Relaxed crystal structures

Mg2Ge2As3P (C2), relaxed in r2SCAN:
{"group": "C2", "cell": {"a": 12.402, "b": 5.934, "c": 5.892, "beta": 117.89}, "sites": [["Mg", "4c", 0.1209, 0, 0.8635], ["Ge", "4c", 0.1234, 0.4881, 0.3786], ["As", "2a", 0, 0.7155, 0], ["As", "4c", 0.2502, 0.7411, 0.7275], ["P", "2b", 0, 0.2739, 0.5]]}

Zn2Ge2AsP3 (C2), relaxed in r2SCAN:
{"group": "C2", "cell": {"a": 12.144, "b": 5.495, "c": 5.512, "beta": 116.77}, "sites": [["Zn", "4c", 0.1291, 0, 0.87], ["Ge", "4c", 0.1263, 0.5134, 0.3811], ["As", "2a", 0, 0.2562, 0], ["P", "2b", 0, 0.7553, 0.5], ["P", "4c", 0.2501, 0.2594, 0.7442]]}

Tl2Ag2GeTe4 (Fmm2), relaxed in r2SCAN:
{"group": "Fmm2", "cell": {"a": 12.046, "b": 12.3, "c": 7.466}, "sites": [["Tl", "8b", 0.25, 0.25, 0], ["Ag", "8c", 0, 0.1161, 0.0916], ["Ge", "4a", 0, 0, 0.5164], ["Te", "8c", 0, 0.1679, 0.7314], ["Te", "8d", 0.1702, 0, 0.2968]]}

Tl2Ag2GeTe4 (Ibam), relaxed in r2SCAN:
{"group": "Ibam", "cell": {"a": 6.004, "b": 12.999, "c": 14.734}, "sites": [["Tl", "8j", 0.7581, 0.1171, 0], ["Ag", "8g", 0, 0.2704, 0.25], ["Ge", "4a", 0, 0, 0.25], ["Te", "16k", 0.2247, 0.1132, 0.1367]]}
